Relaxed structures: amorphous Ga36In32Zn22Hf10 oxide

A learned potential made each cell by melting and quenching, and DFT then relaxed it at 0 K.

A cell of the glass, with its volume free (Ga15Hf4In13O59Zn9), relaxed in r2SCAN+rVV10:
100
Lattice="10.6441 0 0 0 10.6441 0 0 0 10.6441" pbc="T T T"
Ga 10.15 7.741 0.008
Zn 3.698 1.504 0.146
O 6.577 3.645 0.07
O 8.295 7.476 0.121
O 9.717 2.052 0.156
O 0.457 9.309 0.21
Ga 2.803 4.217 0.255
O 5.927 6.257 0.338
O 8.148 10.173 0.299
O 5.915 8.899 0.532
Zn 10.45 4.505 0.572
O 5.338 0.985 1.017
O 1.905 1.258 1.049
Hf 7.667 5.54 1.109
O 0.159 6.443 1.089
In 4.252 7.216 1.135
O 3.138 9.2 1.238
Ga 8.935 0.844 1.277
Ga 7.632 8.731 1.509
O 3.896 3.243 1.57
O 1.477 4.287 1.691
Hf 5.941 2.84 1.844
O 9.103 4.389 2.043
O 7.698 1.863 2.184
In 1.066 9.884 2.153
In 4.992 9.96 2.228
O 6.459 4.713 2.543
O 3.013 6.405 2.577
O 8.055 7.149 2.561
O 9.862 0.206 2.737
In 2.233 2.636 2.764
Hf 1.078 6.19 2.835
O 7.12 9.839 2.96
O 5.081 7.959 3.079
O 0.609 8.132 3.242
O 2.083 0.316 3.649
Ga 9.546 3.921 3.763
O 5.778 2.558 3.93
O 0.376 2.835 3.874
In 8.098 0.835 3.997
Ga 6.544 4.218 4.349
O 10.133 5.712 4.258
Ga 8.626 6.934 4.332
O 4.942 10.483 4.283
In 3.878 6.858 4.465
Zn 6.273 8.749 4.49
O 3.054 2.533 4.678
O 8.26 3.027 4.758
O 2.025 5.478 4.767
Ga 3.232 10.07 4.796
Zn 0.673 8.919 5.013
O 7.519 5.648 5.052
O 4.936 5.078 5.183
O 2.648 8.418 5.207
In 1.195 1.593 5.293
Zn 4.811 1.632 5.326
O 8.052 8.451 5.316
O 7.778 0.568 6.039
O 5.214 7.801 6.029
O 0.287 10.572 5.96
In 3.284 4.105 6.097
Ga 0.805 5.908 6.1
O 10.626 7.534 6.187
O 3.506 0.219 6.475
Zn 8.05 2.477 6.724
In 6.282 5.996 6.677
Ga 7.975 9.511 6.884
O 1.739 2.778 6.988
O 4.636 2.667 7.061
O 10.21 4.919 7.158
O 2.299 5.587 7.363
In 4.304 9.176 7.423
O 7.188 4.061 7.53
Zn 10.399 0.514 7.787
Ga 0.252 8.346 7.811
O 7.698 6.885 7.935
Zn 3.131 1.532 7.987
O 9.654 2.309 7.968
Ga 0.433 3.538 8.015
O 9.447 9.503 8.031
O 2.035 8.614 8.149
O 6.495 9.41 8.107
O 4.967 5.348 8.224
Ga 9.095 5.806 8.407
Hf 5.634 3.443 8.724
Ga 3.399 6.306 8.658
O 6.86 1.762 8.868
O 1.39 0.737 8.953
O 10.449 6.99 8.988
O 4.341 7.876 9.054
O 4.103 0.138 9.254
In 6.464 7.61 9.457
Zn 8.35 2.866 9.612
O 3.716 3.082 9.592
O 1.047 3.636 9.792
In 6.314 0.048 9.877
In 2.402 9.591 9.918
O 8.852 4.817 9.968
Ga 0.797 1.811 10.315
O 3.013 5.968 10.428

A cell of the glass, with its volume free (Ga15Hf4In13O59Zn9), relaxed in r2SCAN+rVV10:
100
Lattice="10.7627 0 0 0 10.7627 0 0 0 10.7627" pbc="T T T"
In 1.365 5.344 0.496
Zn 9.656 0.945 0.574
Ga 8.384 7.551 0.653
Ga 4.098 10.746 0.936
O 8.281 5.731 1.107
In 0.943 8.655 1.147
O 5.707 0.995 1.208
O 3.099 1.676 1.32
Zn 4.091 5.861 1.449
Hf 9.35 3.866 1.537
O 10.661 10.402 1.521
O 5.609 4.585 1.624
O 5.289 9.285 1.632
Ga 6.938 10.242 1.582
O 2.617 9.82 1.813
O 10.589 2.367 1.888
O 2.643 4.522 1.998
O 8.053 8.74 1.979
O 10.713 5.216 2.447
In 1.44 0.878 2.53
In 4.378 3.04 2.464
Zn 7 5.255 2.683
O 7.925 0.439 2.902
O 7.925 3.444 2.851
O 3.955 7.013 2.916
O 10.727 8.029 2.902
In 9.478 9.749 3.303
In 4.078 8.99 3.367
Ga 9.884 6.552 3.549
O 5.378 1.759 3.743
In 1.327 4.224 3.774
O 8.094 6.213 3.885
Hf 7.33 1.989 4.058
O 1.858 2.278 4.074
O 4.607 4.311 4.166
O 0.352 10.739 4.231
O 3.205 10.634 4.275
Ga 3.867 5.993 4.406
O 5.695 8.813 5.02
Zn 6.918 7.093 5.091
O 8.6 9.083 5.12
O 10.502 3.866 5.184
O 2.279 5.432 5.166
O 2.83 8.036 5.19
In 0.13 1.844 5.349
O 10.494 6.576 5.317
O 8.832 1.556 5.367
In 4.408 0.985 5.48
O 5.204 6.262 5.703
In 1.731 9.925 5.665
O 6.532 0.74 5.823
O 6.978 3.5 5.79
Ga 7.089 9.77 5.877
Ga 5.234 4.252 5.995
Ga 1.516 6.87 6.059
O 4.203 2.698 6.467
In 9.427 5.103 6.487
Zn 9.519 8.139 6.549
In 4.358 8.195 6.647
O 8.003 6.728 6.755
O 0.708 8.451 6.792
O 0.836 0.671 6.908
O 3.581 10.18 7.002
Hf 7.789 2.041 7.076
O 7.009 9.125 7.616
O 9.185 3.411 7.789
O 4.767 4.646 7.87
O 2.434 6.902 7.853
O 10.426 6.219 8.103
O 8.761 0.635 8.154
O 6.231 1.848 8.319
Ga 4.554 2.8 8.319
Ga 6.942 7.114 8.294
O 5.089 7.389 8.337
Ga 10.681 0.088 8.409
O 9.759 9.111 8.525
Ga 3.049 10.644 8.743
Ga 3.7 5.846 8.846
O 3.155 1.691 8.938
Hf 0.701 7.803 8.879
Ga 8.051 9.781 9.047
O 7.406 5.529 9.185
O 1.432 9.786 9.171
Ga 9.895 2.944 9.404
Zn 9.245 5.774 9.614
O 0.048 1.422 9.747
O 2.546 4.568 9.747
O 7.258 8.17 9.989
O 4.264 10 9.992
O 5.041 3.23 10.195
Zn 5.121 8.272 10.284
In 6.625 1.831 10.356
Zn 6.076 4.914 10.423
Zn 2.997 2.842 10.5
O 10.422 4.408 10.465
O 4.614 6.379 10.488
O 1.849 7.285 10.626
O 10.096 7.5 10.629
O 7.877 0.017 10.679
O 8.467 2.779 10.717

A cell of the glass, with its volume free (Ga15Hf4In13O59Zn9), relaxed in r2SCAN+rVV10:
100
Lattice="10.7886 0 0 0 10.7886 0 0 0 10.7886" pbc="T T T"
Ga 6.255 1.524 0.13
O 10.659 8.764 0.17
Zn 9.424 10.241 0.246
O 4.714 2.512 0.368
O 10.208 3.334 0.429
Ga 0.015 5.064 0.57
O 10.608 0.919 0.73
O 7.614 2.593 0.664
O 2.755 10.597 0.814
O 6.207 5.246 1.024
O 5.051 8.097 1.012
O 7.727 8.052 0.95
O 5.935 10.733 0.982
O 9.411 6.033 1.367
Zn 9.719 7.921 1.599
Zn 3.337 8.935 1.651
O 8.473 10.736 1.938
In 9.101 2.1 2.066
In 1.241 0.506 2.175
Zn 4.21 1.909 2.216
O 2.322 2.263 2.272
O 0.686 4.899 2.316
Ga 6.423 7.687 2.323
Ga 6.26 10.721 2.848
Ga 2.06 3.922 2.913
O 2.419 7.855 2.998
O 10.413 9.026 2.999
In 6.075 4.878 3.137
O 5.586 2.896 3.196
O 3.672 4.802 3.158
O 4.501 0.216 3.28
In 9.438 5.308 3.423
O 7.594 6.385 3.414
O 6.944 9.091 3.436
O 8.337 3.546 3.458
O 5.218 6.912 3.562
O 10.306 1.04 3.667
Ga 3.447 6.552 3.756
Hf 8.898 10.187 3.848
O 1.897 10.419 3.939
Ga 1.123 8.712 4.01
O 7.405 0.759 4.13
O 1.864 3.561 4.782
O 10.669 6.182 4.757
In 6.722 2.528 4.9
Zn 7.07 7.58 4.959
Zn 0.53 1.881 5.111
In 3.532 0.257 5.157
O 8.745 8.593 5.186
In 3.833 3.996 5.492
O 2.876 6.071 5.456
O 5.871 4.517 5.615
Ga 0.695 4.831 5.662
O 4.705 1.928 5.8
O 0.863 8.592 5.835
O 10.401 3.325 5.954
O 3.844 9.272 6.247
O 1.835 1.092 6.405
O 6.084 7.414 6.583
Ga 9.887 8.542 6.573
In 2.524 7.669 6.775
O 7.411 2.179 6.853
O 9.733 10.425 6.924
O 8.458 5.257 7.004
O 6.7 10.226 6.991
Zn 8.936 3.33 7.089
Ga 5.402 9.013 7.236
O 0.825 5.534 7.389
Zn 0.801 10.496 7.384
In 6.43 5.602 7.497
O 3.429 3.556 7.557
Hf 8.089 0.427 7.944
In 5.333 2.245 7.852
Ga 2.33 2.003 8.013
Ga 9.867 5.86 8.063
O 3.554 6.616 8.226
O 10.032 7.69 8.205
O 1.716 8.966 8.356
O 3.772 0.942 8.589
O 9.399 2.017 8.781
In 2.323 4.942 8.835
O 6.04 4.044 8.936
O 1.226 0.583 9.147
O 4.76 9.133 9.085
O 6.533 1.162 9.165
O 1.393 3.12 9.183
O 6.313 6.942 9.428
O 8.25 9.988 9.542
O 9.08 5.147 9.598
Ga 0.8 7.906 9.687
Hf 2.885 10.211 9.65
Zn 8.497 3.323 9.942
Ga 0.147 1.99 9.986
O 0.873 6.047 10.039
Hf 4.306 7.127 10.047
In 6.528 9.234 10.387
O 3.697 5.252 10.493
O 2.658 8.202 10.529
Ga 5.194 4.193 10.653
In 7.759 6.179 10.781

A cell of the glass, with its volume free (Ga14Hf4In14O59Zn9), relaxed in r2SCAN+rVV10:
100
Lattice="10.747 0 0 0 10.747 0 0 0 10.747" pbc="T T T"
Zn 4.084 0.538 0.09
O 9.734 2.207 0.103
O 4.05 2.54 0.185
O 2.176 6.208 0.309
O 10.414 6.196 0.383
In 9.726 0.233 0.57
In 7.206 8.359 0.695
O 4.901 4.897 0.847
Ga 3.176 7.606 0.82
O 0.47 9.523 0.908
O 7.413 6.255 1.245
O 1.762 3.688 1.288
O 5.032 7.758 1.273
Zn 8.604 3.103 1.426
Ga 3.589 3.812 1.583
Ga 0.661 5.131 1.625
Zn 10.611 7.93 1.714
O 6.775 2.785 1.857
Zn 1.989 10.46 1.868
O 3.901 0.231 2.019
Ga 5.572 6.106 2.034
O 6.446 9.733 2.045
O 9.736 4.385 2.346
O 8.772 8.213 2.417
O 2.816 8.532 2.407
Ga 4.641 9.365 2.496
O 9.179 0.215 2.675
O 0.576 6.522 2.859
O 3.801 5.783 3.076
In 8.611 6.149 3.051
O 4.177 3.017 3.232
O 1.185 0.796 3.293
Ga 7.791 9.879 3.254
Ga 5.969 2.279 3.395
Zn 2.284 6.959 3.564
O 6.485 5.971 3.698
Ga 10.287 0.718 4.086
O 6.735 0.731 4.194
In 2.505 2.063 4.221
Zn 10.409 3.943 4.183
O 4.944 9.184 4.349
O 9.525 2.28 4.688
O 1.495 3.845 4.684
In 4.737 4.866 4.698
O 9.364 5.459 4.857
O 7.562 8.933 4.861
O 6.154 3.239 5.096
Zn 6.603 7.245 5.192
O 2.181 8.024 5.186
O 4.002 1.118 5.437
Ga 5.497 10.698 5.424
Ga 3.924 8.24 5.575
O 10.038 10.412 5.637
In 7.893 2.201 5.938
O 4.832 6.689 5.971
O 1.528 1.543 6.176
Ga 8.808 9.14 6.167
O 3.693 4.171 6.387
O 7.554 6.557 6.716
In 1.599 3.758 6.838
Hf 9.325 5.668 6.819
O 9.871 7.82 6.849
O 4.323 9.628 6.803
Ga 2.944 0.457 6.931
O 6.294 0.936 6.898
In 1.192 7.93 6.975
In 4.979 2.636 7.139
O 8.561 3.809 7.129
O 0.689 5.713 7.087
In 0.031 0.721 7.424
O 8.781 1.288 7.743
O 7.78 9.336 7.72
O 1.78 9.953 7.74
In 4.212 5.606 8.055
O 3.448 1.686 8.215
O 2.766 7.115 8.168
Zn 6.964 7.494 8.212
O 0.375 2.654 8.417
O 5.521 4.089 8.516
In 4.157 8.782 8.736
Hf 7.093 0.215 8.833
O 2.346 4.464 8.862
O 9.824 5.145 8.943
Hf 9.079 3.038 9.013
Zn 9.445 8.735 8.981
O 5.345 7.148 9.057
O 0.541 7.968 9.151
O 10.389 10.446 9.24
Hf 1.024 6.027 9.355
O 7.179 2.06 9.479
O 5.299 10.407 9.538
In 2.147 2.571 9.819
O 8.203 7.456 9.755
Ga 1.314 9.735 9.809
O 7.982 4.171 10.427
O 2.971 9.005 10.379
In 5.965 3.439 10.51
Ga 8.689 5.833 10.495
O 8.029 10.076 10.45
O 1.988 0.651 10.572

A cell of the glass, with its volume free (Ga15Hf4In13O59Zn9), relaxed in r2SCAN+rVV10:
100
Lattice="10.9269 0 0 0 10.9269 0 0 0 10.9269" pbc="T T T"
O 0.049 9.705 0.026
O 2.866 0.77 0.059
In 10.578 2.997 0.07
Ga 10.325 6.769 0.251
In 7.196 7.441 0.433
O 0.773 5.556 0.645
O 4.32 3.7 0.803
In 9.454 10.817 0.812
Ga 2.944 2.498 0.888
Zn 1.507 10.444 0.986
O 0.181 1.202 1.306
O 2.722 8.735 1.349
O 5.528 8.845 1.252
O 7.972 1.169 1.502
O 6.893 3.675 1.487
In 6.358 10.763 1.513
O 5.708 6.408 1.763
O 10.782 7.676 1.798
O 9.887 3.655 1.95
Ga 5.38 4.634 2.04
In 1.78 6.827 2.09
O 4.561 0.495 2.539
O 2.061 2.759 2.463
O 8.01 7.473 2.487
Ga 3.512 9.894 2.728
Hf 8.198 2.869 2.789
O 9.608 10.14 2.798
Ga 9.536 8.332 2.975
O 1.818 10.637 3.078
O 3.261 5.87 3.165
Hf 6.115 7.967 3.151
Hf 0.584 1.473 3.295
O 6.925 9.82 3.365
Zn 10.18 4.697 3.639
O 9.55 1.6 3.734
O 5.369 4.051 3.842
O 4.241 8.622 3.816
Ga 8.348 0.092 3.945
O 0.616 6.002 3.893
O 7.059 1.598 4.054
In 5.052 1.917 4.061
In 2.431 4.133 4.058
O 8.256 4.475 4.113
O 0.496 3.298 4.545
O 5.956 6.736 4.751
O 9.951 8.271 4.773
O 3.215 2.297 4.898
Ga 6.672 5.014 4.899
In 3.691 6.971 5.054
Zn 1.774 10.104 5.091
O 0.63 0.674 5.261
Ga 0.402 7.128 5.33
O 1.894 8.207 5.585
O 8.237 10.546 5.731
O 2.698 5.236 5.798
Ga 0.281 2.277 6.098
O 3.445 10.624 6.054
Zn 6.866 0.72 6.402
O 5.45 1.987 6.359
Ga 3.586 1.478 6.552
In 9.002 8.79 6.555
O 6.614 4.969 6.743
O 10.282 6.819 6.834
O 9.627 2.342 6.962
O 4.258 7.488 7.024
O 1.824 2.624 7.218
Ga 2.645 4.392 7.392
In 3.271 9.191 7.54
Zn 5.798 3.423 7.687
In 6.041 6.727 7.715
O 7.419 8.251 7.745
O 9.622 10.026 8.23
O 7.244 0.546 8.311
O 3.766 1.239 8.425
O 4.147 4.258 8.359
Ga 10.772 5.986 8.365
O 1.623 10.056 8.438
Hf 9.138 1.238 8.458
O 1.642 5.508 8.467
In 1.804 1.337 9.045
Zn 7.468 9.684 9.052
Ga 0.122 9.315 9.194
O 10.166 4.532 9.288
O 4.356 9.446 9.38
O 10.823 1.264 9.55
O 6.521 3.957 9.45
O 10.872 7.472 9.508
Zn 8.296 4.551 9.686
O 5.791 6.832 9.82
Ga 4.399 0.293 9.87
O 8.678 2.417 10.073
Zn 4.886 4.915 10.092
Ga 1.959 5.081 10.245
O 1.788 3.212 10.431
O 5.781 0.918 10.772
Zn 6.827 2.506 10.817
O 3.344 6.089 10.838
O 8.657 6.171 10.782
In 4.182 7.95 10.852
O 7.877 9.5 10.922

A cell of the glass, with its volume free (Ga15Hf4In13O59Zn9), relaxed in r2SCAN+rVV10:
100
Lattice="10.7616 0 0 0 10.7616 0 0 0 10.7616" pbc="T T T"
O 3.556 1.955 0.339
O 6.261 0.204 0.421
O 2.768 7.153 0.395
O 5.452 7.434 0.369
O 7.95 8.467 0.462
In 1.189 5.761 0.592
O 3.501 9.787 0.595
Zn 9.847 3.061 1.041
Hf 9.894 8.684 1.001
In 2.049 0.699 1.115
Ga 7.203 4.884 1.24
O 5.348 4.855 1.389
O 7.935 3.211 1.499
O 1.962 4.121 1.592
O 10.693 6.911 1.716
O 1.082 9.493 1.671
In 3.972 3.4 1.845
Zn 4.33 6.537 1.804
Zn 6.6 8.471 1.82
Zn 6.227 0.843 2.31
O 8.234 5.549 2.825
O 9.163 8.637 2.923
O 1.89 1.606 2.988
O 10.303 3.054 2.974
O 4.874 1.959 3.106
O 2.991 7.053 3.101
O 5.761 7.188 3.093
Ga 2.068 8.654 3.07
O 6.415 9.809 3.21
Ga 1.48 3.648 3.39
O 7.817 1.318 3.512
Hf 8.298 3.217 3.618
In 10.112 6.781 3.664
O 3.386 9.775 3.697
O 3.342 4.181 3.851
Zn 3.457 0.874 4.047
Ga 6.854 6.007 4
In 8.347 10.136 4.1
Zn 0.167 1.54 4.171
O 6.56 4.194 4.202
O 0.802 5.265 4.186
O 0.933 8.157 4.491
In 5.053 8.716 4.452
In 2.705 6.043 4.917
O 10.224 10.744 4.867
In 4.894 3.313 5.063
O 1.167 2.843 5.287
O 9.096 3.116 5.479
O 9.317 6.163 5.484
O 6.653 7.001 5.544
Ga 0.525 9.491 5.721
O 3.907 1.634 5.834
In 10.703 4.478 6.031
O 3.923 7.594 5.967
O 8.115 9.288 5.982
O 5.245 9.848 6.214
O 4.293 4.97 6.289
Zn 2.017 1.617 6.536
O 1.946 10.401 6.45
O 6.415 2.743 6.667
O 1.67 5.709 6.839
Ga 5.274 6.51 6.833
Hf 8.381 7.357 6.803
In 5.638 0.879 7.035
O 10.364 8.572 7.065
In 3.54 9.348 7.291
In 8.555 2.39 7.383
Ga 8.84 10.068 7.523
O 10.041 0.707 7.855
O 6.867 6.427 7.931
O 10.18 3.723 7.959
Ga 3.116 4.936 7.975
O 7.483 0.588 8.152
O 9.516 6.308 8.217
O 1.843 2.364 8.343
In 0.703 7.123 8.26
Zn 6.042 3.853 8.354
O 4.373 6.216 8.524
O 8.131 8.701 8.566
O 4.292 0.532 8.68
O 4.234 3.565 8.671
O 2.524 8.256 8.748
O 7.762 3.536 8.98
O 5.218 8.828 9.07
Ga 3.389 2.059 9.281
Ga 0.679 3.517 9.325
Ga 8.934 4.933 9.302
O 1.77 5.077 9.349
Ga 10.752 0.599 9.555
Hf 6.936 7.546 9.71
Ga 4.027 7.451 9.812
O 1.607 10.651 9.919
Zn 7.787 0.035 10.093
O 0.281 7.973 10.177
Ga 4.828 10.321 10.238
O 7.697 5.805 10.49
O 0.308 2.119 10.607
O 10.268 4.581 10.577
Ga 1.93 8.897 10.581
O 9.564 10.519 10.725
